Relaxed structures: amorphous SiO2/HfO2 with an oxide layer of 75% Tb and 25% Th

Each slab has the added oxide between SiO2 below and HfO2 above. Learned potentials melted, quenched and relaxed it. DFT then relaxed only its middle, for up to 12 steps.

A slab (Hf24O109Si24Tb6Th2), relaxed in r2SCAN:
165
Lattice="10.5 0 0 0 10.5 0 0 0 29" pbc="T T F"
O 4.412 6.795 5.044
O 7.144 5.593 5.145
O 6.762 8.245 5.183
O 9.366 8.758 5.192
O 7.743 0.365 5.377
O 1.712 7.989 5.374
O 9.973 4.476 5.626
O 1.966 5.513 5.58
Si 6.051 6.814 5.559
Si 2.872 6.86 5.764
Si 7.913 9.271 5.772
O 7.751 3.126 5.922
Si 8.308 4.665 5.948
Si 0.274 8.526 6.011
O 5.55 1.588 6.053
Si 7.18 1.645 6.253
Si 0.908 4.649 6.485
O 0.64 10.018 6.503
O 3.124 0.401 6.604
O 1.903 3.441 7.008
Si 4.538 0.977 7.171
O 5.881 6.712 7.17
O 10.245 7.582 7.211
O 8.402 5.485 7.346
O 3.268 7.054 7.342
O 7.734 9.245 7.421
Si 1.796 0.036 7.474
O 4.245 4.676 7.546
O 7.498 1.3 7.83
O 0.429 5.288 7.918
Si 4.544 6.226 7.928
Si 3.195 3.532 8.02
Si 9.655 6.299 7.996
O 5.365 10.351 8.021
O 4.045 2.17 8.129
O 1.057 1.199 8.368
Si 6.973 10.341 8.379
O 2.264 9.379 8.519
O 9.226 6.789 9.422
O 2.417 3.375 9.468
O 4.705 6.343 9.517
Si 1.462 2.066 9.715
O 7.151 10.046 9.964
Si 2.049 9.672 10.093
O 2.255 0.805 10.474
O 0.688 8.938 10.633
O 0.256 2.536 10.661
O 7.06 6.136 10.745
Si 8.671 6.105 10.756
O 9.097 4.554 10.873
Si 5.527 6.648 10.891
O 5.543 8.261 11.028
O 2.942 9.062 11.331
Si 6.548 9.466 11.394
Si 10.276 3.743 11.68
O 1.034 4.738 11.933
O 9.358 7.013 11.894
O 4.884 5.821 12.102
Si 1.454 8.624 12.085
O 5.787 0.165 12.205
O 7.634 8.861 12.433
O 1.563 7.194 12.749
Tb 3.092 0.696 12.81
O 9.63 3.265 13.062
Si 8.497 7.638 13.123
O 1.138 9.851 13.051
Si 1.431 5.636 13.245
Si 6.095 0.95 13.686
O 7.355 1.907 13.669
O 2.915 5.156 13.715
Si 4.484 5.656 13.707
O 7.814 6.358 13.821
O 4.704 1.732 13.9
Tb 7.478 4.104 13.902
O 1.973 2.195 14.01
O 9.394 8.343 14.264
O 3.47 9.758 14.334
O 5.275 4.406 14.388
O 0.34 5.467 14.396
O 4.695 7.027 14.45
O 6.33 10.339 14.859
Th 0.115 2.928 15.231
Th 1.429 9.703 15.394
O 10.115 0.723 15.501
Tb 3.534 2.893 15.477
Tb 8.38 9.871 15.519
Tb 4.893 8.73 15.641
O 8.636 4.23 15.689
Tb 9.344 6.467 15.806
O 1.826 4.051 16.213
O 7.391 8.001 16.257
O 2.39 1.024 16.367
O 0.406 7.968 16.46
O 3.039 8.703 16.833
O 8.482 9.962 17.823
O 8.378 6.094 17.928
O 0.561 2.667 18.008
O 5.904 2.653 17.981
O 3.245 2.807 17.975
O 0.49 5.947 17.97
O 3.057 6.107 17.984
Hf 1.756 7.725 18.037
O 5.84 9.663 17.982
O 8.36 2.62 18.069
O 5.879 6.154 18.085
Hf 7.163 7.843 18.226
O 0.945 9.824 18.15
Hf 1.912 1.139 18.277
Hf 1.933 4.43 18.254
Hf 7.215 4.381 18.357
Hf 7.224 0.967 18.5
O 3.475 0.783 19.501
Hf 4.564 2.717 19.528
Hf 4.449 6.209 19.518
Hf 9.769 6.161 19.546
O 3.379 8.053 19.534
Hf 9.881 9.717 19.488
Hf 9.776 2.679 19.591
O 8.686 7.999 19.57
Hf 4.609 9.596 19.615
O 3.424 4.437 19.82
O 8.612 4.432 19.811
O 8.643 0.887 19.91
O 0.658 7.859 19.908
O 5.939 0.934 20.045
O 0.657 1.007 20.028
O 0.663 4.383 20.001
O 5.958 4.36 19.977
O 5.922 7.931 20.016
O 4.777 2.672 21.683
O 10.031 2.671 21.659
O 4.776 6.171 21.682
O 10.029 6.169 21.659
O 4.776 9.671 21.683
O 10.029 9.67 21.659
O 2.059 2.664 21.868
O 7.304 2.673 21.867
O 2.058 6.166 21.866
O 7.303 6.171 21.867
O 2.058 9.666 21.869
O 7.301 9.672 21.869
Hf 0.944 0.915 22.147
Hf 0.944 4.415 22.144
Hf 0.943 7.916 22.144
Hf 6.188 0.922 22.164
Hf 6.188 4.421 22.165
Hf 6.188 7.92 22.165
Hf 8.781 2.67 23.247
Hf 8.781 6.169 23.247
Hf 8.78 9.67 23.247
Hf 3.524 2.665 23.266
Hf 3.523 6.165 23.264
Hf 3.524 9.665 23.266
O 4.819 0.919 23.639
O 10.072 0.92 23.615
O 4.819 4.419 23.64
O 10.074 4.417 23.615
O 4.819 7.917 23.639
O 10.073 7.92 23.614
O 2.376 0.915 23.687
O 7.633 0.923 23.682
O 2.376 4.415 23.682
O 7.634 4.422 23.683
O 2.376 7.915 23.683
O 7.634 7.92 23.681

A slab (Hf24O109Si24Tb6Th2), relaxed in r2SCAN:
165
Lattice="10.5 0 0 0 10.5 0 0 0 29" pbc="T T F"
O 4.008 6.889 5.054
O 0.987 2.714 5.192
O 1.86 5.415 5.181
O 1.375 8.033 5.238
O 0.278 0.039 5.385
O 5.607 4.732 5.424
O 6.736 7.254 5.439
O 9.162 8.438 5.592
Si 5.41 6.345 5.748
Si 2.464 6.873 5.651
O 5.872 1.86 5.775
Si 0.933 4.253 5.814
O 9.908 4.815 5.919
Si 0.179 8.973 5.891
Si 1.073 1.298 6.044
O 6.916 9.828 6.038
Si 6.163 3.413 6.242
Si 7.649 8.38 6.23
O 2.594 0.757 6.265
O 7.766 3.491 6.26
Si 6.219 0.589 6.772
Si 8.824 4.387 7.06
O 1.383 4.031 7.343
O 5.21 6.527 7.347
O 2.664 7.051 7.271
O 4.829 0.07 7.468
O 0.377 8.959 7.49
O 0.527 1.597 7.574
Si 3.307 0.58 7.72
O 5.564 3.476 7.742
O 8.032 5.595 7.74
O 7.77 8.082 7.84
O 7.292 1.156 7.884
Si 3.836 6.4 8.198
O 3.392 2.081 8.342
Si 0.557 3.048 8.322
O 9.531 3.603 8.3
O 3.46 4.846 8.321
Si 4.21 3.451 8.606
O 2.446 10.055 8.682
Si 8.055 6.834 8.77
Si 1.019 9.376 8.888
O 10.449 10.441 9.415
Si 7.054 1.446 9.511
O 4.218 6.837 9.709
O 9.352 6.997 9.701
O 0.871 2.92 9.916
O 6.901 6.667 9.875
O 5.68 0.815 9.991
O 1.118 8.174 9.978
O 7.046 3.039 10.086
O 4.453 3.481 10.189
O 8.229 0.744 10.413
Si 5.497 6.606 10.678
Si 9.637 0.084 10.767
Si 10.334 7.695 10.866
Si 5.801 3.532 11.059
Si 0.472 2.617 11.484
O 5.869 5.166 11.455
O 9.617 9.099 11.463
O 0.05 1.028 11.732
O 5.411 7.764 11.752
O 9.655 3.426 12.013
O 10.345 6.606 11.991
Tb 5.4 0.55 12.095
Tb 8.44 5.62 12.107
O 5.671 2.738 12.444
O 1.747 2.865 12.437
O 3.35 0.7 12.498
O 6.689 9.632 13.041
Si 6.196 8.105 13.179
Si 2.643 1.809 13.389
O 7.527 7.135 13.358
O 7.775 4.158 13.568
O 1.589 8.395 13.581
Si 9.112 3.2 13.681
Tb 0.181 9.898 14.02
O 8.867 1.672 14.072
O 1.615 1.081 14.422
O 3.524 2.762 14.356
O 5.199 7.754 14.382
O 10.213 4.019 14.464
Th 5.452 4.258 14.663
O 3.564 5.453 14.668
Tb 1.718 4.245 15.168
Th 2.891 7.705 15.163
O 9.139 9.493 15.617
Tb 7.507 7.841 15.792
Tb 7.718 0.845 15.873
O 6.422 9.667 15.931
O 6.197 2.653 15.962
O 1.192 9.533 15.965
O 6.397 5.746 16.12
O 3.739 9.658 16.074
O 1.224 6.162 16.178
Hf 2.413 0.703 16.412
O 1.647 2.681 16.648
O 4.066 1.111 17.508
O 3.942 7.389 17.461
Hf 10.333 9.526 17.488
O 9.209 0.915 17.596
O 4.443 4.312 17.611
O 9.188 7.651 17.557
Hf 5.14 9.68 17.571
O 6.496 7.952 17.834
O 9.928 4.313 17.87
Hf 5.508 6.122 17.901
O 1.224 0.502 18.021
O 6.524 0.701 17.952
Hf 5.446 2.483 17.962
Hf 0.323 6.261 17.973
Hf 0.386 2.377 18.218
O 1.204 8.162 18.368
O 7.213 2.878 18.917
O 1.919 5.804 19.051
O 7.141 5.852 19.106
Hf 8.499 4.339 19.347
Hf 2.986 7.701 19.273
Hf 8.03 7.876 19.347
Hf 8.056 0.732 19.36
O 1.72 2.993 19.415
Hf 3.196 4.221 19.386
O 4.202 9.268 19.398
O 9.522 9.575 19.505
O 9.544 2.476 19.809
O 4.575 2.77 19.774
O 4.386 6.097 19.75
O 9.616 6.173 19.768
O 7.054 9.547 19.766
O 3.213 0.819 21.425
O 8.463 0.822 21.414
O 3.213 4.318 21.425
O 8.467 4.324 21.411
O 3.209 7.826 21.426
O 8.463 7.833 21.411
O 0.495 0.823 21.617
O 5.741 0.82 21.619
O 0.495 4.321 21.613
O 5.741 4.324 21.611
O 0.492 7.825 21.618
O 5.739 7.823 21.613
Hf 4.628 2.571 21.905
Hf 9.88 2.571 21.896
Hf 4.626 6.072 21.906
Hf 9.882 6.072 21.895
Hf 4.624 9.572 21.909
Hf 9.878 9.575 21.899
Hf 1.964 0.82 23.011
Hf 7.218 0.821 23.002
Hf 1.964 4.318 23.009
Hf 7.217 4.324 22.996
Hf 1.962 7.822 23.012
Hf 7.216 7.824 22.997
O 0.816 2.572 23.433
O 3.261 2.568 23.381
O 6.072 2.576 23.427
O 8.511 2.574 23.367
O 0.819 6.07 23.427
O 3.261 6.071 23.382
O 6.073 6.074 23.425
O 8.514 6.075 23.364
O 0.817 9.573 23.432
O 3.26 9.571 23.387
O 6.071 9.57 23.43
O 8.512 9.575 23.374

A slab (Hf24O109Si24Tb6Th2), relaxed in r2SCAN:
165
Lattice="10.5 0 0 0 10.5 0 0 0 29" pbc="T T F"
O 7.545 0.778 5.235
O 10.329 0.141 5.351
O 1.851 8.677 5.463
O 4.796 1.503 5.579
O 2.276 0.732 5.729
O 6.737 3.185 5.747
O 2.401 5.958 5.681
Si 8.825 0.057 5.964
Si 6.364 1.635 5.992
O 4.416 7.71 5.964
O 8.548 8.969 5.959
Si 2.773 7.508 6.117
Si 1.202 10.078 6.056
O 2.776 3.269 6.239
O 6.147 5.694 6.159
Si 3.366 1.736 6.346
Si 2.027 4.667 6.649
O 0.393 4.509 6.695
Si 6.69 4.343 6.86
O 9.346 6.672 6.9
Si 5.548 6.995 6.921
Si 8.456 7.984 7.224
O 8.212 4.478 7.402
O 6.854 7.806 7.433
O 8.913 0.657 7.496
Si 9.656 5.201 7.511
O 6.475 1.238 7.574
O 0.888 9.844 7.647
O 2.497 7.604 7.716
O 3.584 1.217 7.862
O 5.593 3.934 8.002
O 2.55 5.073 8.137
O 4.798 6.534 8.281
O 9.142 8.653 8.529
Si 7.773 1.135 8.558
Si 3.217 6.475 8.627
Si 4.807 0.983 8.886
Si 0.05 9.358 8.949
O 10.115 5.268 9.058
O 8.121 2.52 9.292
Si 5.393 3.808 9.612
O 7.361 0.114 9.693
O 10.193 0.149 9.816
O 5.154 2.208 9.803
O 1.013 8.343 9.794
O 4.649 10.182 9.757
O 4.107 4.511 10.195
O 3.048 6.733 10.221
O 6.646 4.193 10.537
Si 10.099 5.143 10.679
Si 7.85 3.126 10.809
O 1.097 4.55 10.919
O 9.178 3.891 11.195
Si 3.72 5.672 11.28
Si 1.586 8.488 11.3
Tb 8.824 0.119 11.402
Si 4.538 9.967 11.413
O 9.668 6.42 11.495
O 2.998 9.373 11.469
O 7.504 2.006 11.931
O 5.737 9.014 11.906
O 0.493 9.531 12.031
O 2.015 2.278 12.072
O 4.931 6.253 12.112
Si 1.673 3.829 12.225
O 4.454 0.746 12.388
O 1.663 7.323 12.374
O 2.979 4.816 12.496
O 8.295 8.831 12.659
Si 6.742 8.858 13.197
Th 1.981 0.392 13.259
Tb 10.147 7.574 13.274
O 0.643 3.959 13.487
O 10.161 1.371 13.77
Tb 5.958 1.876 13.774
O 6.341 7.579 14.132
O 6.787 10.225 14.104
Th 4.753 5.572 14.226
O 6.812 4.152 14.343
Si 0.342 2.694 14.47
O 4.279 3.294 14.517
O 0.733 9.382 14.604
O 3.429 9.674 14.696
O 1.78 2.129 15.034
O 3.462 7 15.119
O 0.7 6.744 15.173
Tb 9.001 10.373 15.306
O 8.909 8.116 15.531
O 9.904 3.271 15.632
Hf 2.034 8.271 15.644
O 7.333 1.806 15.727
Hf 8.018 3.719 15.8
O 4.714 1.091 15.853
Si 3.978 10.17 16.163
Hf 3.384 2.88 16.267
Tb 6.779 7.884 16.256
O 8.494 5.537 16.62
Hf 10.057 6.855 16.725
O 3.322 4.774 16.752
O 4.788 8.915 16.837
O 2.516 10.179 16.916
O 7.424 9.85 17.049
O 10.134 0.265 17.066
O 6.056 6.032 17.364
Hf 6.165 1.495 17.474
O 0.96 8.165 17.494
O 5.027 3.148 17.605
O 1.986 2.366 17.859
O 7.711 3.433 17.884
O 0.637 5.588 18.064
Hf 1.025 0.374 18.327
O 4.737 0.469 18.327
O 8.423 7.469 18.342
Hf 4.471 5.164 18.357
Hf 7.733 5.53 18.571
O 3.774 7.128 18.721
Hf 1.067 3.818 18.936
Hf 8.14 9.472 18.88
O 7.479 1.028 18.958
Hf 4.441 9.12 18.979
O 10.431 2.037 19.176
Tb 1.684 7.241 19.357
Hf 8.596 2.54 19.46
O 9.471 4.496 19.607
O 2.723 4.766 19.62
O 6.194 4.896 19.649
O 2.564 9.622 19.595
O 9.964 9.916 19.615
O 6.316 9.268 19.672
O 1.032 3.266 21.292
O 4.534 3.266 21.289
O 8.036 3.268 21.287
O 1.026 8.518 21.284
O 4.535 8.516 21.284
O 8.045 8.518 21.284
O 1.033 0.545 21.479
O 4.534 0.541 21.48
O 8.036 0.544 21.476
O 1.031 5.792 21.48
O 4.532 5.791 21.481
O 8.033 5.794 21.476
Hf 2.78 4.677 21.774
Hf 6.284 4.678 21.771
Hf 9.781 4.675 21.772
Hf 2.781 9.93 21.767
Hf 6.286 9.929 21.766
Hf 9.784 9.925 21.769
Hf 1.033 2.011 22.874
Hf 4.534 2.013 22.871
Hf 8.036 2.011 22.869
Hf 1.03 7.264 22.868
Hf 4.533 7.263 22.868
Hf 8.035 7.263 22.867
O 2.783 3.306 23.247
O 6.285 3.305 23.242
O 9.779 3.303 23.245
O 2.779 8.557 23.235
O 6.286 8.556 23.236
O 9.784 8.555 23.247
O 2.783 0.865 23.295
O 6.285 0.864 23.294
O 9.783 0.86 23.297
O 2.782 6.117 23.296
O 6.284 6.116 23.294
O 9.78 6.112 23.296

A slab (Hf24O109Si24Tb6Th2), relaxed in r2SCAN:
165
Lattice="10.5 0 0 0 10.5 0 0 0 29" pbc="T T F"
O 3.939 5.173 5.119
O 6.318 6.711 5.096
O 1.421 1.264 5.35
O 8.316 8.392 5.274
O 9.181 1.003 5.416
O 1.202 4.577 5.414
O 3.978 0.631 5.551
O 8.992 4.563 5.612
O 10.44 6.802 5.622
O 5.67 9.144 5.582
O 0.269 9.429 5.551
O 6.534 1.057 5.775
Si 5.37 5.598 5.787
Si 0.126 0.5 5.933
O 6.305 4.277 5.944
Si 6.825 8.054 5.857
Si 2.709 4.539 6.006
Si 9.786 8.22 5.981
Si 10.389 5.257 6.095
Si 5.329 0.082 6.225
Si 2.78 1.459 6.219
O 3.137 3.019 6.304
Si 7.97 1.132 6.497
Si 7.769 4.099 6.602
O 8.038 2.604 7.133
O 4.993 6.322 7.188
O 2.613 5.385 7.391
O 0.086 0.824 7.546
O 7.034 8.044 7.486
O 9.595 8.329 7.596
O 8.042 10.459 7.609
O 2.591 0.856 7.72
O 10.423 5.112 7.729
O 5.168 0.045 7.848
O 7.86 4.992 7.952
Si 3.793 6.082 8.231
Si 8.206 8.943 8.175
Si 1.27 0.757 8.647
Si 9.235 4.966 8.821
O 3.46 7.529 8.866
Si 5.325 0.298 9.423
O 4.113 5.027 9.397
O 1.301 9.798 9.363
O 9.583 3.621 9.632
O 0.974 1.872 9.735
O 8.329 8.829 9.759
O 6.871 0.399 9.91
O 4.802 1.77 9.893
O 8.973 6.018 10.06
O 4.601 9.533 10.189
Si 3.891 8.084 10.327
Si 10.338 2.621 10.666
Si 1.338 9.415 10.918
O 9.064 1.589 10.997
Si 4.215 5.309 10.979
O 4.749 6.896 11.064
O 2.446 8.21 11.143
Si 7.633 0.928 11.243
Si 8.783 8.841 11.285
Si 5.059 2.417 11.381
O 5.167 4.046 11.447
O 10.403 8.871 11.44
Si 8.814 5.974 11.721
O 1.804 0.154 11.78
O 0.583 3.149 11.95
O 2.895 5.26 11.865
O 6.471 1.812 12.009
O 3.697 1.932 12.117
O 8.23 7.556 12.085
O 8.016 10.053 12.094
O 7.672 5.082 12.391
O 10.245 5.984 12.395
Si 2.937 0.608 12.837
Tb 1.558 6.799 13.055
O 4.064 10.049 13.158
Tb 2.324 3.494 13.287
O 2.179 1.379 14.017
O 4.841 3.276 14.159
Th 6.268 4.973 14.215
O 2.092 8.62 14.193
O 5.376 7.26 14.266
Tb 7.358 8.257 14.303
O 2.156 5.294 14.44
Hf 4.149 8.843 14.846
O 6.016 9.824 14.873
Th 5.805 1.524 15.363
O 7.192 3.376 15.374
O 7.805 6.243 15.444
O 0.247 3.335 15.645
O 0.342 6.802 15.635
O 0.295 10.198 15.91
O 3.603 10.492 16.049
Tb 1.564 1.491 16.124
Hf 1.288 8.475 16.097
O 8.428 8.686 16.099
O 2.848 3.357 16.195
Hf 1.309 4.873 16.187
O 3.141 7.62 16.236
O 7.864 1.087 16.407
Tb 8.782 3.163 16.911
Hf 8.846 6.896 17.053
Hf 9.069 10.258 17.227
O 5.001 1.775 17.475
O 5.073 5.079 17.635
O 10.156 5.272 17.609
O 10.315 8.34 17.738
O 10.23 1.542 17.751
O 5.139 8.803 17.767
Hf 3.921 3.436 17.998
O 2.276 4.838 18.126
Hf 4.012 10.487 18.127
Tb 3.823 6.907 18.16
O 2.275 9.373 18.218
O 2.546 1.694 18.488
O 7.417 6.897 18.487
O 7.716 4.016 18.566
O 7.942 9.723 18.765
Hf 6.353 5.102 19.321
Hf 0.797 1.664 19.443
Hf 0.752 5.356 19.418
Hf 6.408 8.687 19.37
O 2.104 6.952 19.488
Hf 0.873 8.545 19.461
O 4.843 3.688 19.809
O 0.076 3.458 19.868
O 5.225 6.935 19.89
O 10.119 6.928 19.935
O 4.989 10.228 19.86
O 0.028 10.39 19.895
O 1.04 1.668 21.543
O 6.291 1.669 21.545
O 1.041 5.177 21.541
O 6.291 5.174 21.545
O 1.042 8.675 21.542
O 6.291 8.675 21.545
O 3.763 1.678 21.739
O 9.013 1.679 21.739
O 3.764 5.177 21.74
O 9.012 5.178 21.737
O 3.763 8.677 21.738
O 9.015 8.676 21.738
Hf 4.878 3.428 22.032
Hf 10.126 3.429 22.028
Hf 4.878 6.929 22.029
Hf 10.129 6.928 22.026
Hf 4.879 10.427 22.028
Hf 10.129 10.428 22.026
Hf 2.293 1.675 23.128
Hf 7.543 1.675 23.129
Hf 2.292 5.176 23.127
Hf 7.543 5.177 23.13
Hf 2.293 8.676 23.127
Hf 7.545 8.676 23.129
O 1 3.429 23.497
O 6.25 3.426 23.503
O 0.999 6.929 23.499
O 6.25 6.93 23.501
O 0.999 10.427 23.499
O 6.251 10.428 23.501
O 3.441 3.426 23.555
O 8.691 3.428 23.555
O 3.441 6.926 23.553
O 8.692 6.925 23.553
O 3.44 10.427 23.552
O 8.691 10.426 23.552

A slab (Hf24O109Si24Tb6Th2), relaxed in r2SCAN:
165
Lattice="10.5 0 0 0 10.5 0 0 0 29" pbc="T T F"
O 1.486 5.811 5.012
O 1.448 0.438 5.306
O 2.027 2.975 5.268
O 0.643 8.482 5.369
O 9.312 0.175 5.687
O 3.98 1.221 5.683
Si 1.259 4.335 5.726
O 6.756 0.891 5.849
O 10.128 4.132 5.765
Si 1.515 7.2 5.921
O 5.111 9.277 5.93
Si 0.287 9.986 5.928
Si 2.407 1.551 6.002
O 3.102 7.544 6.135
Si 5.26 0.381 6.254
Si 8.188 0.898 6.661
Si 4.492 8.036 6.813
O 7.865 5.227 6.942
O 8.543 2.497 6.988
Si 9.067 4.085 7.02
O 5.612 6.841 7.009
O 1.867 4.511 7.229
O 0.76 6.857 7.327
O 2.063 1.444 7.632
O 0.387 9.993 7.551
Si 6.961 6.324 7.807
O 5.217 0.581 7.855
O 8.077 10.421 8.006
Si 0.943 5.465 8.148
O 7.754 7.709 8.24
O 10.018 4.666 8.271
O 4.125 8.691 8.27
Si 0.948 0.635 8.552
O 10.334 1.704 9.016
Si 7.787 9.155 8.974
Si 4.861 9.972 8.963
O 6.695 5.441 9.174
O 1.508 5.851 9.565
O 6.281 9.463 9.64
O 8.37 3.35 9.839
O 1.62 10.447 9.836
O 8.869 9.132 10.15
O 4.125 0.024 10.305
Si 9.53 2.314 10.301
Si 7.255 4.44 10.353
O 6.024 3.551 10.934
Si 2.665 0.451 10.954
O 8.855 1.08 11.075
O 2.518 2.03 11.18
Si 1.561 5.998 11.167
O 0.11 3.049 11.259
O 7.957 5.363 11.501
Si 8.979 10.017 11.534
O 2.277 4.575 11.627
O 2.558 7.096 11.669
O 0.048 5.976 11.755
Si 1.59 3.149 11.909
O 10.446 9.767 12.137
Tb 5.646 9.826 12.159
O 2.537 10.183 12.369
Si 5.797 2.934 12.46
Si 9.159 5.735 12.534
O 5.547 7.679 12.524
O 7.75 9.666 12.477
O 5.101 1.493 12.644
O 7.367 2.705 12.976
Tb 4.04 6.168 13.036
Si 1.157 9.803 13.218
O 5.101 4.135 13.274
O 1.504 3.021 13.502
O 8.833 6.989 13.483
O 9.328 4.428 13.573
O 1.304 8.408 13.972
Si 8.181 3.334 14.179
O 0.818 0.471 14.307
Tb 6.768 7.741 14.322
O 5.613 9.675 14.403
O 2.878 5.017 14.726
Si 2.228 3.556 14.855
O 5.235 6.455 14.947
O 9.136 2.396 15.139
O 3.42 2.564 15.324
O 7.456 4.218 15.293
Th 10.116 7.988 15.412
Th 4.635 0.691 15.534
O 8.835 9.796 15.45
Tb 5.061 4.404 15.572
O 5.981 2.271 15.741
Hf 10.111 0.736 15.876
Tb 9.801 4.702 15.938
O 1.189 3.443 16.113
O 8.334 6.53 16.138
O 0.862 6.316 16.289
O 0.822 9.575 16.627
Tb 7.207 2.665 17.49
O 5.821 0.5 17.587
O 0.506 1.471 17.621
O 6.125 4.76 17.634
O 8.562 0.816 17.727
O 3.485 4.445 17.652
Hf 2.272 6.204 17.726
O 3.436 8.012 17.712
O 3.15 0.876 17.819
O 8.758 4.389 17.805
O 6.242 7.969 17.768
O 8.789 8.238 17.902
Hf 7.48 6.299 17.968
Hf 1.957 2.841 18.161
Hf 2.063 9.523 18.188
Hf 7.286 9.692 18.229
O 1.02 4.76 18.49
O 1.135 7.578 18.725
O 5.759 2.653 19.21
Hf 4.645 0.929 19.322
Hf 9.86 1.075 19.342
Hf 4.807 4.511 19.289
Hf 4.787 7.902 19.352
Hf 9.85 4.299 19.489
Hf 9.933 8.175 19.476
O 0.576 9.922 19.504
O 5.971 6.237 19.633
O 0.628 2.668 19.727
O 3.385 6.192 19.708
O 8.862 6.245 19.712
O 5.88 9.692 19.704
O 3.309 2.732 19.77
O 8.568 2.702 19.83
O 3.351 9.668 19.847
O 8.552 9.814 19.889
O 4.488 0.977 21.508
O 9.735 0.986 21.496
O 4.492 4.479 21.505
O 9.737 4.484 21.499
O 4.492 7.971 21.511
O 9.74 7.98 21.5
O 1.962 0.972 21.692
O 7.208 0.987 21.699
O 1.962 4.471 21.693
O 7.21 4.489 21.704
O 1.966 7.97 21.698
O 7.21 7.983 21.703
Hf 3.078 2.723 21.985
Hf 8.323 2.736 21.984
Hf 3.08 6.22 21.988
Hf 8.325 6.235 21.988
Hf 3.078 9.723 21.99
Hf 8.323 9.736 21.983
Hf 0.488 0.974 23.08
Hf 5.74 0.982 23.093
Hf 0.489 4.472 23.083
Hf 5.739 4.482 23.095
Hf 0.49 7.972 23.084
Hf 5.741 7.979 23.097
O 1.637 2.72 23.506
O 4.445 2.731 23.462
O 6.888 2.733 23.515
O 9.696 2.732 23.456
O 1.635 6.219 23.507
O 4.442 6.223 23.47
O 6.888 6.235 23.521
O 9.694 6.23 23.462
O 1.633 9.722 23.507
O 4.442 9.729 23.469
O 6.885 9.733 23.512
O 9.692 9.735 23.454
